Computed properties of Ca4ZnCu5In2 (Amm2)

Ca4ZnCu5In2 was built from Ca2Zn3Al (P63/mmc; itself a constructed crystal) by replacing 83.3% of the Zn by Cu in an ordered pattern, then replacing Al by In.

How was it computed?
We optimised the atoms and lattice with plane-wave r2SCAN in our DFT code, keeping the symmetry. We then ran the hybrid HSE06 (our DFT code) on the result. For comparison we relaxed it with PBEsol (our DFT code) and the machine-learned potential PET-OMAD-S.

Computing times, on virtual CPUs of a shared AMD EPYC server
Method | k-points | One run
r2SCAN (our DFT code) | 7×7×4 | 2.9 min on 1 CPU
r2SCAN (VASP) | 7×7×4 | not given
PBEsol (our DFT code) | 7×7×4 | 98 s on 1 CPU
r2SCAN+D3(BJ) (our DFT code) | 7×7×4 | 2.2 min on 1 CPU
HSE06 (our DFT code) | 7×7×4 | 2 min on 8 CPUs
HISS (our DFT code) | 7×7×4 | 1.9 min on 8 CPUs
PET-OMAD-S | n/a | under 1 s on 1 CPU
One run is the wall time to compute the 12-atom cell from scratch, at fixed geometry with those k-points, plus any analysis of its bands, orbitals and charges, which differs between methods.

HSE06 tends to make a metal's bands too wide and its moments too large, so a GGA is often nearer to measurement. The density of states is a broadened average over interpolated bands, and can be 20% or more from the value at the Fermi level itself.

Where are the atoms?
The crystal is orthorhombic (Amm2). Its primitive cell in fractional coordinates:
a, b, c = 5.552, 5.527, 8.82 Å; α, β, γ = 90°, 90°, 120.15°
In 0.9985 0.9971 0.0033
In 0.9985 0.9971 0.4967
Ca 0.334 0.6679 0.0635
Ca 0.6661 0.3322 0.9407
Ca 0.6661 0.3322 0.5593
Ca 0.334 0.6679 0.4365
Cu 0.823 0.6461 0.25
Cu 0.1719 0.8255 0.75
Cu 0.8233 0.1755 0.25
Cu 0.3522 0.1755 0.25
Cu 0.6536 0.8255 0.75
Zn 0.1787 0.3574 0.75

What is known of its stability?
At 0 K, PET-OMAD-S finds no imaginary vibration in a supercell of 48 atoms.

What does the calculation predict?
Method | Formation energy (eV/atom) | Volume per atom (Å³) | Bulk modulus (GPa) | Density of states within 0.4 eV of E_F (states/eV per atom)
r2SCAN | −0.227 | 19.50 | n/a | 0.43
HSE06 | n/a | n/a | n/a | 0.35
PBEsol | −0.212 | 18.96 | n/a | 0.46
PET-OMAD-S | −0.209 | 19.02 | 61 | n/a

It has no band gap in r2SCAN. It has none in HSE06 or HISS either.